Relaxed surfaces of Mo2SeS3As3Si3 (P-6)

Miller indices refer to the conventional cell with roughly a = 6.4 Å, c = 14.7 Å. A slab's termination, or an adsorbate's site, needn't be the most stable one. Unless it was free, the lattice is the bulk crystal's, which may come from another functional.

A (0001) slab (6 As, 4 Mo, 6 S, 2 Se and 6 Si atoms), relaxed in r2SCAN+D4 with the first 10 atoms held:
24
Lattice="6.3752 0 0 -3.1876 5.521 0 0 0 25.8693" pbc="T T F"
S 3.197 0.002 10.534
S 1.59 2.751 10.534
S 4.775 2.768 10.534
Se 0 0 10.679
As 2.122 -0.001 14.085
As -1.061 1.838 14.085
As 2.126 3.683 14.085
Si 4.249 0 15.157
Si 1.063 1.841 15.157
Si -2.125 3.68 15.157
Se 0 0 7.294
S 3.192 0.002 7.433
S 1.593 2.756 7.433
S 4.778 2.763 7.433
Mo 3.188 1.84 8.984
Mo -0.005 1.867 8.985
Mo -1.568 4.592 8.985
Mo 1.573 4.583 8.985
Si 4.249 0 17.508
Si 1.063 1.841 17.508
Si -2.125 3.68 17.508
As 2.124 0 18.581
As -1.062 1.84 18.581
As 2.125 3.681 18.581

A (0001) slab (6 As, 4 Mo, 6 S, 2 Se and 6 Si atoms), relaxed in r2SCAN+D4:
24
Lattice="6.3752 0 0 -3.1876 5.521 0 0 0 26.9244" pbc="T T F"
Si 4.249 0.001 7.667
Si 1.064 1.841 7.667
Si 4.249 3.679 7.667
As -1.061 1.84 8.695
As 2.125 3.682 8.695
As -1.063 5.52 8.695
Se 0 0 11.764
S 3.196 0.001 11.913
S 1.591 2.753 11.913
S 4.776 2.767 11.913
Mo 3.188 1.84 13.462
Mo -0.01 1.864 13.462
Mo -1.568 4.598 13.462
Mo 1.578 4.581 13.462
S 3.196 0.001 15.011
S 1.591 2.753 15.011
S 4.776 2.767 15.011
Se 0 0 15.16
As -1.061 1.84 18.23
As 2.125 3.682 18.23
As -1.063 5.52 18.23
Si 4.249 0.001 19.257
Si 1.064 1.841 19.257
Si 4.249 3.679 19.257

A (10-12) slab (18 As, 12 Mo, 18 S, 6 Se and 18 Si atoms), relaxed in r2SCAN+D4 with the first 26 atoms held:
72
Lattice="6.3752 0 0 0 18.3812 0 0 0 27.8885" pbc="T T F"
S 1.59 5.528 11.704
S 4.775 5.538 11.69
As 2.127 13.613 12.015
Si 1.063 17.455 12.599
Si 4.251 14.472 12.656
As 5.314 18.314 13.24
Mo 6.368 6.236 13.342
Mo 3.188 6.22 13.363
As 5.31 12.508 13.485
S 1.59 8.006 13.566
S 4.775 8.017 13.552
Se 0 3.76 13.816
S 3.197 3.877 13.902
Si 1.061 13.366 14.128
Si 4.251 16.351 14.068
As 2.127 17.206 14.715
As 2.126 11.405 14.953
Si 1.061 15.245 15.54
Mo 1.62 4.558 15.575
Mo 4.763 4.55 15.585
Si 4.25 12.259 15.6
S 3.197 6.355 15.764
Se 0 6.469 15.852
S 1.587 2.222 16.104
S 4.778 2.212 16.118
As 5.31 16.102 16.185
S 4.857 9.006 7.325
As 5.161 17.244 7.562
As 1.991 1.341 7.708
S 1.623 10.907 7.984
Si 4.103 0.764 8.476
Si 0.912 17.683 8.52
Mo 3.282 9.659 8.942
Mo 0.008 9.609 9
As 2.126 15.735 9.051
Se 3.171 7.179 9.346
S 4.844 11.388 9.25
S 0.008 7.261 9.465
Si 4.226 16.683 9.714
Si 0.908 1.122 9.886
As 5.157 2.16 10.059
As 5.314 14.7 10.536
Si 4.212 0.209 11.127
Mo 1.571 7.891 11.162
Mo 4.798 7.873 11.172
Si 1.058 15.563 11.183
S 0.004 9.689 11.363
Se 3.181 9.824 11.424
As 2.125 1.093 11.897
As 5.325 10.249 16.322
Si 4.242 14.153 17.019
Si 1.037 11.138 17.077
As 2.121 15.024 17.659
Mo 0.002 2.902 17.763
Mo 3.185 2.863 17.784
S 1.62 4.669 17.979
S 4.755 4.664 17.987
S 0.02 0.529 18.16
As 1.975 9.186 18.152
Si 4.104 10.215 18.331
Se 3.195 0.337 18.397
Si 1.044 13.038 18.491
As 5.315 13.984 19.149
Si 0.913 10.578 19.738
Si 4.102 12.039 19.694
Mo 1.373 1.185 19.947
Mo 5.022 1.184 19.939
S 0.009 3.081 20.161
Se 3.197 2.891 20.38
As 5.181 10.001 20.514
As 1.975 12.484 20.643
S 0.005 18.354 21.403

A (10-13) slab (18 As, 12 Mo, 18 S, 6 Se and 18 Si atoms), relaxed in r2SCAN+D4 with the first 26 atoms held:
72
Lattice="6.3752 0 0 3.1876 22.1422 0 0 0 25.6906" pbc="T T F"
Si 4.251 19.356 10.954
As 5.31 2.237 11.072
As 5.31 17.267 11.374
Si 4.25 0.149 11.492
Mo 4.763 9.05 11.846
Mo 1.62 9.059 11.838
S 1.587 6.665 11.891
S 4.778 6.652 11.902
Si 7.437 17.979 12.176
As 2.126 0.863 12.292
S 3.197 10.782 12.381
Se 6.375 10.877 12.491
As 8.501 15.892 12.594
Si 4.251 20.916 12.712
Si 4.25 16.601 13.398
As 8.502 21.625 13.516
Se 3.188 4.498 13.62
Mo 3.18 7.018 13.649
S 6.385 4.595 13.727
Mo 6.375 6.999 13.666
As 5.314 14.512 13.818
Si 7.437 19.539 13.934
S 1.587 8.722 14.209
S 4.778 8.709 14.221
Si 7.438 15.226 14.618
As 5.31 20.25 14.736
S 6.372 13.612 6.718
As 5.697 2.827 6.929
Si 4.106 1.06 7.181
Si 1.678 1.701 7.436
As 8.424 21.12 7.614
S 1.632 10.862 8.184
S 4.729 10.862 8.178
Se 3.178 14.957 8.169
Mo 4.798 13.151 8.317
Mo 7.936 13.151 8.329
Si 4.054 21.998 8.594
As 5.282 19.984 8.917
Si 4.324 2.458 8.971
As 2.096 3.366 9.132
Si 7.406 20.699 9.72
Se 6.375 8.649 9.945
Mo 3.185 11.185 10.024
Mo 6.366 11.171 9.976
S 3.192 8.764 10.052
As 8.493 18.621 10.168
Si 1.041 1.479 10.292
S 4.812 12.928 10.593
S 7.92 12.919 10.608
Si 4.225 18.184 15.159
As 1.975 13.146 15.322
S 1.57 2.449 15.439
Mo 1.566 4.892 15.503
Mo 4.808 4.888 15.497
S 4.775 2.467 15.605
Si 4.128 14.024 15.769
As 8.484 18.909 15.981
S 6.369 6.616 16.052
Se 3.195 6.698 16.161
Si 7.438 16.799 16.376
Si 3.852 15.86 17.072
As 5.337 17.639 17.231
Mo 2.989 2.764 17.298
Mo 6.545 2.759 17.306
As 5.107 12.672 17.454
Si 7.912 13.512 17.656
S 4.776 4.389 17.875
S 1.576 4.559 17.921
Se 4.763 1.357 18.44
As 8.321 15.791 18.388
S 1.583 1.333 18.486
As 3.228 12.302 18.854

A (11-25) slab (36 As, 24 Mo, 36 S, 12 Se and 36 Si atoms), relaxed in r2SCAN+D4 with the first 54 atoms held:
144
Lattice="11.0421 0 0 5.521 21.6785 0 0 0 27.6647" pbc="T T F"
S 8.272 14.772 11.614
S 13.81 14.774 11.611
Mo 7.387 16.997 11.67
Mo 12.882 16.992 11.675
S 8.289 19.219 11.73
S 13.793 19.216 11.732
Si 3.68 7.339 12.179
Si 7.362 7.339 12.179
Si 11.042 7.34 12.178
As 3.683 1.894 12.544
As 7.359 1.894 12.545
As 11.042 1.897 12.542
Si 1.841 3.402 12.612
Si 5.521 3.404 12.611
Si 9.201 3.403 12.612
Se 11.042 13.499 12.59
S 5.523 13.59 12.703
Mo 10.103 15.834 12.743
Mo 4.594 15.801 12.773
S 11.044 18.035 12.821
Se 5.521 18.14 12.921
As 5.521 7.287 13.685
As 9.204 7.284 13.688
As 12.88 7.284 13.688
S 8.289 12.431 13.772
S 13.793 12.428 13.774
Mo 7.361 14.648 13.836
Mo 12.908 14.653 13.831
S 8.272 16.873 13.893
S 13.81 16.875 13.89
Si 1.841 4.995 14.34
Si 5.521 4.997 14.339
Si 9.201 4.996 14.34
As 7.359 21.229 14.706
As 11.042 21.232 14.703
As 14.725 21.229 14.705
Si 3.68 1.059 14.772
Si 7.362 1.059 14.773
Si 11.042 1.06 14.772
Se 5.521 11.156 14.751
S 11.044 11.247 14.864
Mo 4.582 13.49 14.903
Mo 10.115 13.457 14.934
S 5.523 15.691 14.982
Se 11.042 15.797 15.082
As 3.683 4.941 15.849
As 7.359 4.94 15.849
As 11.042 4.944 15.846
S 2.768 10.087 15.933
S 8.272 10.085 15.935
Mo 7.387 12.31 15.992
Mo 12.882 12.305 15.996
S 8.289 14.532 16.051
S 13.793 14.529 16.053
Se 10.563 0.736 6.953
S 5.073 0.54 7.112
S 8.146 19.481 7.184
S 13.957 19.643 7.364
Si 8.453 10.167 7.485
Si 12.139 10.176 7.57
Mo 7.146 21.463 7.676
Si 4.789 10.189 7.868
As 3.437 6.576 8.197
As 7.143 6.575 8.193
As 10.821 6.586 8.187
Se 11.038 18.467 8.183
S 5.51 18.29 8.349
Mo 9.811 20.709 8.377
Si 5.26 7.997 8.526
Si 8.941 8.051 8.459
Si 12.617 8.052 8.517
Mo 15.884 20.523 8.527
As 6.687 11.337 8.606
As 10.282 11.329 8.559
As 13.899 11.372 8.711
S 13.772 17.155 9.441
S 8.307 17.138 9.451
Mo 12.997 19.422 9.501
Mo 7.33 19.327 9.556
S 13.969 21.582 9.555
S 2.591 0.025 9.713
Si 9.372 9.643 10.104
Si 5.605 9.582 10.209
Si 13.042 9.631 10.202
As 1.765 4.231 10.381
As 5.449 4.23 10.374
As 9.134 4.226 10.374
Si 3.589 5.737 10.443
Si 7.279 5.736 10.445
Si 10.952 5.745 10.438
Se 5.516 15.849 10.424
S 11.032 15.988 10.515
Mo 10.114 18.21 10.588
Mo 15.616 18.181 10.584
Se 11.042 20.629 10.622
S 5.515 20.398 10.746
As 7.492 9.681 11.627
As 11.154 9.683 11.673
As 3.785 9.664 11.754
Si 3.685 2.656 16.508
Si 7.365 2.658 16.508
Si 11.043 2.66 16.508
Si 7.359 20.444 16.929
Si 11.041 20.437 16.926
Si 14.721 20.438 16.928
Se 11.011 8.746 16.968
S 5.532 8.847 16.994
Mo 4.612 11.092 17.089
Mo 10.115 11.112 17.065
S 11.039 13.329 17.156
Se 5.52 13.438 17.25
As 12.881 18.947 17.168
As 5.521 18.955 17.165
As 9.198 18.952 17.167
S 2.775 7.677 17.905
As 1.843 2.662 18.019
As 5.524 2.657 18.02
As 9.204 2.659 18.022
S 8.263 7.64 18.14
Mo 7.336 9.868 18.162
Mo 12.936 9.901 18.156
S 8.27 12.115 18.22
S 13.807 12.142 18.212
Si 1.841 0.371 18.65
Si 5.521 0.365 18.646
Si 9.202 0.367 18.646
Mo 4.53 8.776 19.117
Mo 9.969 8.696 19.255
S 5.526 10.912 19.32
Se 11.019 10.968 19.437
Si 5.522 19.315 19.551
Si 9.199 19.314 19.553
Si 12.881 19.311 19.555
Mo 2.262 7.606 20.13
As 5.52 21.663 20.104
As 9.203 21.662 20.105
As 12.883 21.66 20.104
S 8.232 9.665 20.387
S 2.782 9.816 20.397
As 7.359 18.203 20.518
As 11.038 18.204 20.517
As 14.726 18.208 20.52
Se 4.495 6.866 20.725
S 11.119 7.455 20.829

A (11-25) slab (36 As, 24 Mo, 36 S, 12 Se and 36 Si atoms), relaxed in r2SCAN+D4 with the first 54 atoms held:
144
Lattice="11.0421 0 0 5.521 21.6785 0 0 0 27.6647" pbc="T T F"
S 8.272 14.772 11.614
S 13.81 14.774 11.611
Mo 7.387 16.997 11.67
Mo 12.882 16.992 11.675
S 8.289 19.219 11.73
S 13.793 19.216 11.732
Si 3.68 7.339 12.179
Si 7.362 7.339 12.179
Si 11.042 7.34 12.178
As 3.683 1.894 12.544
As 7.359 1.894 12.545
As 11.042 1.897 12.542
Si 1.841 3.402 12.612
Si 5.521 3.404 12.611
Si 9.201 3.403 12.612
Se 11.042 13.499 12.59
S 5.523 13.59 12.703
Mo 10.103 15.834 12.743
Mo 4.594 15.801 12.773
S 11.044 18.035 12.821
Se 5.521 18.14 12.921
As 5.521 7.287 13.685
As 9.204 7.284 13.688
As 12.88 7.284 13.688
S 8.289 12.431 13.772
S 13.793 12.428 13.774
Mo 7.361 14.648 13.836
Mo 12.908 14.653 13.831
S 8.272 16.873 13.893
S 13.81 16.875 13.89
Si 1.841 4.995 14.34
Si 5.521 4.997 14.339
Si 9.201 4.996 14.34
As 7.359 21.229 14.706
As 11.042 21.232 14.703
As 14.725 21.229 14.705
Si 3.68 1.059 14.772
Si 7.362 1.059 14.773
Si 11.042 1.06 14.772
Se 5.521 11.156 14.751
S 11.044 11.247 14.864
Mo 4.582 13.49 14.903
Mo 10.115 13.457 14.934
S 5.523 15.691 14.982
Se 11.042 15.797 15.082
As 3.683 4.941 15.849
As 7.359 4.94 15.849
As 11.042 4.944 15.846
S 2.768 10.087 15.933
S 8.272 10.085 15.935
Mo 7.387 12.31 15.992
Mo 12.882 12.305 15.996
S 8.289 14.532 16.051
S 13.793 14.529 16.053
Se 10.532 0.728 6.931
S 5.13 0.537 7.135
S 8.142 19.505 7.188
S 13.959 19.614 7.351
Si 12.134 10.188 7.536
Si 4.771 10.19 7.628
Mo 7.102 21.469 7.68
Si 8.463 10.195 7.783
As 3.448 6.591 8.192
As 7.119 6.585 8.196
As 10.818 6.587 8.197
Se 11.035 18.477 8.185
S 5.513 18.286 8.355
Mo 9.825 20.72 8.383
Si 5.252 8.047 8.516
Si 8.935 8.018 8.518
Si 12.617 8.059 8.482
Mo 15.865 20.517 8.529
As 2.914 11.351 8.614
As 10.338 11.357 8.616
As 6.57 11.373 8.693
S 8.306 17.14 9.45
S 13.771 17.163 9.442
Mo 13.003 19.438 9.493
Mo 7.328 19.328 9.559
S 13.975 21.594 9.585
S 2.584 0.033 9.702
Si 13.05 9.643 10.137
Si 5.667 9.627 10.197
Si 9.3 9.615 10.187
As 1.769 4.231 10.377
As 5.447 4.23 10.374
As 9.13 4.227 10.373
Si 3.592 5.744 10.441
Si 7.273 5.736 10.444
Si 10.953 5.739 10.445
Se 5.516 15.848 10.424
S 11.032 15.99 10.514
Mo 10.113 18.213 10.588
Mo 15.617 18.18 10.588
Se 11.041 20.632 10.624
S 5.518 20.397 10.747
As 11.167 9.685 11.64
As 3.796 9.678 11.695
As 7.468 9.669 11.73
Si 3.684 2.657 16.509
Si 7.365 2.657 16.509
Si 11.044 2.659 16.509
Si 7.359 20.441 16.93
Si 11.04 20.437 16.926
Si 14.721 20.438 16.928
Se 11.011 8.745 16.967
S 5.533 8.848 16.994
Mo 4.612 11.091 17.089
Mo 10.115 11.11 17.066
S 11.038 13.328 17.156
Se 5.52 13.438 17.25
As 9.199 18.949 17.164
As 12.881 18.947 17.163
As 5.52 18.952 17.163
S 2.777 7.676 17.905
As 1.842 2.659 18.021
As 5.523 2.658 18.021
As 9.204 2.66 18.023
S 8.26 7.641 18.141
Mo 7.338 9.87 18.162
Mo 12.936 9.9 18.155
S 8.271 12.117 18.22
S 13.807 12.141 18.213
Si 5.521 0.366 18.646
Si 9.202 0.368 18.647
Si 1.841 0.368 18.651
Mo 4.532 8.775 19.118
Mo 9.97 8.693 19.254
S 5.526 10.911 19.321
Se 11.019 10.966 19.437
Si 5.52 19.314 19.551
Si 9.201 19.314 19.552
Si 12.881 19.314 19.551
Mo 2.264 7.602 20.13
As 5.52 21.661 20.106
As 9.204 21.661 20.106
As 12.882 21.661 20.105
S 8.235 9.668 20.386
S 2.783 9.813 20.397
As 7.36 18.198 20.494
As 11.042 18.198 20.494
As 14.722 18.198 20.493
Se 4.498 6.861 20.72
S 11.118 7.444 20.821
